Relaxed structures from a DFT study of one Ga atom on free-standing pristine monolayer GaS

They can include metastable forms and reference structures, such as a clean host or a free molecule. Learned potentials proposed many of the starting structures, and made any amorphous part.

A slab (Ga33S32, net moment 1 μB), relaxed in r2SCAN+rVV10:
65
Lattice="14.3082 0 0 -7.1541 12.3913 0 0 0 19" pbc="T T F"
S 8.893 0.999 6.185
S 12.451 1.07 6.247
S 10.735 4.188 6.189
S -3.587 10.331 6.242
S 5.332 1.038 6.268
S 1.743 1.05 6.282
S -0.008 4.136 6.284
S 3.569 4.136 6.274
S 7.149 4.133 6.259
S -1.797 7.241 6.268
S 1.779 7.232 6.277
S 5.355 7.23 6.272
S 8.92 7.253 6.268
S -0.016 10.325 6.267
S 3.568 10.328 6.283
S 7.115 10.352 6.283
Ga -0.077 2.069 7.341
Ga 3.548 2.07 7.337
Ga 7.162 2.055 7.315
Ga 10.614 2.131 7.31
Ga -1.812 5.171 7.33
Ga 1.782 5.167 7.349
Ga 5.367 5.161 7.34
Ga 8.954 5.16 7.317
Ga -3.589 8.273 7.331
Ga -0.013 8.268 7.346
Ga 3.569 8.262 7.348
Ga 7.135 8.279 7.337
Ga -5.374 11.362 7.298
Ga -1.805 11.362 7.331
Ga 1.769 11.374 7.327
Ga 5.324 11.421 7.34
Ga 7.205 2.06 9.75
Ga 10.764 2.053 9.748
Ga -5.325 11.335 9.726
Ga -0.05 2.066 9.779
Ga 3.627 2.078 9.778
Ga 8.971 5.124 9.751
Ga -1.806 5.158 9.772
Ga 1.791 5.16 9.784
Ga 5.376 5.156 9.779
Ga 7.168 8.209 9.777
Ga -3.574 8.258 9.771
Ga 0.001 8.261 9.782
Ga 3.581 8.259 9.784
Ga -1.784 11.357 9.771
Ga 1.785 11.376 9.769
Ga 5.341 11.401 9.779
S 1.791 1.017 10.82
S 5.393 1.033 10.84
S 8.962 1.036 10.849
S -0.008 4.128 10.848
S 7.168 4.121 10.832
S -1.792 7.229 10.848
S 8.955 7.206 10.842
S 0 10.33 10.847
S 3.575 10.333 10.847
S 7.169 10.329 10.819
S 3.583 4.13 10.864
S 10.736 4.118 10.852
S 1.792 7.226 10.861
S 5.37 7.223 10.863
S -3.578 10.327 10.859
S 12.644 0.96 11.034
Ga -6.904 12.245 12.815

A slab (Ga33S32, net moment 1 μB), relaxed in r2SCAN+rVV10:
65
Lattice="14.3082 0 0 -7.1541 12.3913 0 0 0 19" pbc="T T F"
S 1.806 1.022 6.241
S 7.13 4.08 6.183
S 8.973 7.273 6.182
S 5.377 1.016 6.266
S 8.961 1.019 6.284
S 12.508 1.046 6.282
S -0.019 4.133 6.283
S 3.571 4.121 6.266
S 10.687 4.156 6.25
S -1.769 7.218 6.284
S 1.808 7.219 6.274
S 5.387 7.215 6.256
S -3.557 10.324 6.266
S 0.019 10.315 6.276
S 3.595 10.313 6.273
S 7.159 10.336 6.266
Ga 0.02 2.053 7.298
Ga 3.588 2.054 7.33
Ga 7.161 2.065 7.327
Ga 10.716 2.113 7.341
Ga 5.401 5.138 7.313
Ga -1.839 5.151 7.341
Ga 1.788 5.152 7.336
Ga 8.847 5.218 7.307
Ga 0.021 8.25 7.348
Ga 3.607 8.243 7.339
Ga 7.193 8.242 7.313
Ga -3.574 8.254 7.327
Ga 1.809 11.345 7.348
Ga -5.35 11.354 7.33
Ga -1.774 11.35 7.345
Ga 5.375 11.364 7.336
Ga 0.069 2.024 9.727
Ga 5.442 5.142 9.747
Ga 8.997 5.131 9.742
Ga 7.21 8.203 9.747
Ga 3.608 2.047 9.77
Ga 7.177 2.066 9.769
Ga 10.736 2.088 9.779
Ga -1.807 5.147 9.779
Ga 1.869 5.161 9.777
Ga -3.568 8.239 9.769
Ga 0.03 8.242 9.784
Ga 3.616 8.238 9.778
Ga -5.335 11.34 9.77
Ga -1.761 11.342 9.781
Ga 1.819 11.341 9.784
Ga 5.407 11.289 9.777
S 5.391 1.019 10.847
S 8.968 1.024 10.847
S 12.564 1.019 10.821
S 0.033 4.098 10.82
S 3.631 4.114 10.84
S 7.197 4.117 10.848
S -1.769 7.209 10.847
S 5.408 7.203 10.832
S 8.975 7.196 10.848
S -3.554 10.309 10.847
S 7.195 10.286 10.84
S 1.815 1.016 10.86
S 1.822 7.212 10.863
S 0.03 10.308 10.861
S 3.607 10.304 10.863
S 10.888 4.04 11.031
Ga -1.502 2.933 12.818

A slab (Ga33S32, net moment 1 μB), relaxed in r2SCAN+rVV10:
65
Lattice="14.3082 0 0 -7.1541 12.3913 0 0 0 19" pbc="T T F"
S 12.527 1.006 6.24
S 3.646 4.14 6.248
S 7.201 4.065 6.185
S 5.359 7.256 6.185
S 1.824 1.03 6.281
S 5.371 1.003 6.282
S 8.955 1 6.265
S 0.042 4.117 6.281
S 10.761 4.105 6.266
S -1.784 7.203 6.272
S 1.792 7.202 6.282
S 8.945 7.199 6.256
S -3.57 10.297 6.272
S 0.006 10.299 6.274
S 3.582 10.308 6.265
S 7.174 10.319 6.266
Ga 0.005 2.038 7.297
Ga 7.17 2.049 7.327
Ga 10.744 2.037 7.329
Ga 3.616 2.098 7.338
Ga -1.764 5.137 7.335
Ga 1.862 5.136 7.338
Ga 8.931 5.123 7.314
Ga 5.484 5.201 7.311
Ga -3.583 8.227 7.338
Ga 0.003 8.234 7.347
Ga 3.597 8.238 7.327
Ga 7.14 8.226 7.314
Ga -5.35 11.348 7.335
Ga -1.784 11.329 7.347
Ga 1.799 11.334 7.344
Ga 5.375 11.339 7.329
Ga -0.043 2.009 9.727
Ga 5.333 5.114 9.747
Ga 8.89 5.126 9.748
Ga 7.123 8.188 9.748
Ga 10.725 2.032 9.769
Ga 3.598 2.071 9.777
Ga 7.156 2.052 9.769
Ga -1.844 5.146 9.776
Ga 1.831 5.133 9.777
Ga -3.592 8.222 9.778
Ga -0.006 8.227 9.783
Ga 3.592 8.223 9.769
Ga -5.382 11.273 9.776
Ga -1.794 11.325 9.782
Ga 1.785 11.326 9.78
Ga 5.359 11.324 9.769
S 1.769 1.002 10.819
S 5.366 1.008 10.846
S 8.942 1.004 10.845
S -0.009 4.082 10.819
S 7.135 4.101 10.85
S 10.702 4.099 10.839
S 1.793 7.194 10.846
S 5.358 7.181 10.85
S 8.925 7.188 10.832
S 3.578 10.294 10.846
S 7.139 10.271 10.839
S 12.518 1.001 10.858
S -1.797 7.197 10.862
S -3.582 10.289 10.862
S -0.005 10.292 10.86
S 3.445 4.023 11.027
Ga 1.53 2.919 12.815

A slab (Ga33S32, net moment 1 μB), relaxed in r2SCAN+rVV10:
65
Lattice="14.3082 0 0 -7.1541 12.3913 0 0 0 19" pbc="T T F"
S 1.791 1.095 6.408
S 12.514 1.095 6.409
S -3.559 10.315 6.448
S 3.556 10.315 6.449
S 5.365 1.047 6.476
S 8.941 1.047 6.477
S -0.001 4.174 6.508
S 3.592 4.188 6.474
S 7.153 4.16 6.484
S 10.713 4.188 6.474
S -1.811 7.256 6.52
S 1.808 7.256 6.52
S -0.001 10.333 6.476
S 7.153 10.336 6.736
S 5.455 7.314 6.761
S 8.851 7.314 6.762
Ga -0.001 2.083 7.525
Ga 3.575 2.106 7.52
Ga 7.153 2.088 7.547
Ga 10.731 2.106 7.52
Ga -1.791 11.364 7.543
Ga 1.788 11.364 7.544
Ga -5.272 11.453 7.516
Ga 5.27 11.452 7.518
Ga -1.806 5.19 7.579
Ga 1.803 5.19 7.579
Ga 5.379 5.155 7.612
Ga 8.927 5.155 7.612
Ga -3.564 8.307 7.641
Ga -0.001 8.28 7.575
Ga 3.562 8.306 7.641
Ga 7.153 8.372 8.022
Ga -5.138 11.496 9.921
Ga 5.137 11.495 9.923
Ga -0.002 2.074 9.97
Ga 3.583 2.099 9.962
Ga 7.152 2.067 9.985
Ga 10.721 2.1 9.962
Ga 5.343 5.074 10.03
Ga 8.962 5.075 10.031
Ga -1.802 5.172 10.017
Ga 1.799 5.172 10.017
Ga -0.002 8.265 10.014
Ga -1.777 11.352 9.986
Ga 1.774 11.352 9.987
Ga -3.557 8.276 10.074
Ga 3.554 8.276 10.074
Ga 7.151 8.107 10.573
S 5.356 1.036 11.035
S 8.948 1.036 11.036
Ga 7.156 10.762 11.034
S 1.816 1.11 11.074
S 12.489 1.11 11.074
S -0.002 4.13 11.052
S 3.551 4.097 11.106
S 7.152 4.091 11.118
S 10.754 4.098 11.107
S -1.764 7.228 11.11
S 1.761 7.228 11.111
S -0.001 10.335 11.078
S -3.529 10.353 11.136
S 3.526 10.353 11.137
S 5.21 7.054 11.185
S 9.094 7.055 11.184
S 7.149 9.331 12.592

A slab (Ga33S32, net moment 1 μB), relaxed in r2SCAN+rVV10:
65
Lattice="14.3082 0 0 -7.1541 12.3913 0 0 0 19" pbc="T T F"
S 3.33 10.232 6.817
S 12.483 1.21 6.876
S 6.979 10.355 6.982
S 8.886 1.041 7.1
S 7.121 4.14 7.148
S 10.677 4.209 7.088
S 1.737 7.188 7.138
S -0.135 10.304 7.127
S 5.311 1.004 7.217
S -0.012 4.131 7.158
S 3.564 4.107 7.184
S -1.849 7.243 7.202
S 5.378 7.236 7.232
S 1.782 0.965 7.279
S 8.891 7.303 7.329
S -3.691 10.323 7.308
Ga 5.057 11.465 7.716
Ga 10.705 2.108 8.103
Ga 3.516 8.295 8.129
Ga 1.713 11.324 8.106
Ga -0.058 2.042 8.185
Ga 7.12 2.068 8.218
Ga 1.775 5.144 8.244
Ga -1.825 5.154 8.214
Ga 8.902 5.158 8.245
Ga -0.031 8.258 8.228
Ga 3.56 2.062 8.316
Ga 5.347 5.147 8.262
Ga 7.083 8.423 8.276
Ga -1.851 11.34 8.316
Ga -3.583 8.274 8.374
Ga -5.42 11.366 8.456
Ga 7.017 10.685 10.022
Ga 4.822 11.614 10.119
Ga 10.731 2.082 10.548
Ga -0.008 1.992 10.627
Ga 3.601 8.303 10.572
Ga 1.788 11.326 10.551
Ga 7.141 2.062 10.654
Ga -1.765 5.113 10.65
Ga 1.815 5.137 10.677
Ga 8.978 5.081 10.669
Ga 5.392 5.156 10.694
Ga 0.049 8.241 10.669
Ga 3.589 2.082 10.751
Ga -3.459 8.238 10.813
Ga -1.69 11.314 10.75
Ga 7.306 8.249 10.897
Ga -4.896 11.373 11.021
S 8.963 1.009 11.62
S 12.464 0.955 11.589
S 3.613 10.363 11.613
S 0.015 4.067 11.704
S 10.763 4.075 11.731
S 1.861 7.225 11.701
S 5.384 7.272 11.701
S 5.394 1.022 11.78
S 7.171 4.11 11.766
S 3.607 4.162 11.796
S -1.679 7.137 11.783
S 9.05 7.099 11.795
S 0.118 10.295 11.757
S 1.788 1.117 11.861
S -3.219 10.191 12.068
S 7.689 10.168 12.183

A slab (Ga33S32, net moment 1 μB), relaxed in r2SCAN+rVV10:
65
Lattice="14.3082 0 0 -7.1541 12.3913 0 0 0 19" pbc="T T F"
S 12.544 1.099 7.102
S 3.527 10.265 7.114
S 7.255 10.264 7.112
S 1.84 0.996 7.222
S 5.39 0.996 7.213
S 8.94 0.997 7.221
S 0.033 4.132 7.158
S 3.604 4.113 7.196
S 7.175 4.113 7.197
S 10.747 4.132 7.159
S -1.764 7.196 7.22
S 1.801 7.201 7.208
S 5.39 7.208 7.187
S 8.979 7.201 7.207
S -3.531 10.285 7.181
S 0.002 10.285 7.18
Ga 5.393 11.364 7.964
Ga 0.048 2.058 8.241
Ga 10.732 2.057 8.242
Ga 3.62 2.055 8.282
Ga 7.159 2.055 8.282
Ga -1.764 5.118 8.261
Ga 1.805 5.134 8.271
Ga 5.389 5.147 8.272
Ga 8.974 5.134 8.27
Ga -3.546 8.243 8.283
Ga 0.017 8.243 8.283
Ga 3.597 8.231 8.257
Ga 7.184 8.231 8.257
Ga -5.309 11.33 8.303
Ga -1.764 11.311 8.278
Ga 1.779 11.33 8.302
Ga 4.108 11.793 10.117
Ga 6.67 11.793 10.12
Ga 0.077 2.087 10.671
Ga 3.631 2.072 10.716
Ga 7.146 2.072 10.716
Ga 10.698 2.088 10.672
Ga -1.765 5.1 10.707
Ga 1.809 5.139 10.711
Ga 8.968 5.14 10.711
Ga 5.388 5.181 10.711
Ga -3.536 8.215 10.728
Ga 0.006 8.216 10.728
Ga 3.581 8.271 10.697
Ga 7.198 8.271 10.697
Ga -1.765 11.313 10.731
Ga -5.129 11.282 10.776
Ga 1.6 11.283 10.775
S 12.541 0.974 11.66
S 1.859 1.018 11.774
S 5.388 1.004 11.793
S 8.916 1.018 11.775
S 0.034 4.114 11.812
S 3.612 4.135 11.789
S 7.165 4.136 11.788
S 10.743 4.116 11.812
S -1.765 7.152 11.787
S 1.814 7.199 11.775
S 8.965 7.198 11.776
S 5.389 7.258 11.763
S 3.48 10.299 11.793
S 7.301 10.297 11.796
S -3.447 10.237 11.898
S -0.082 10.238 11.898
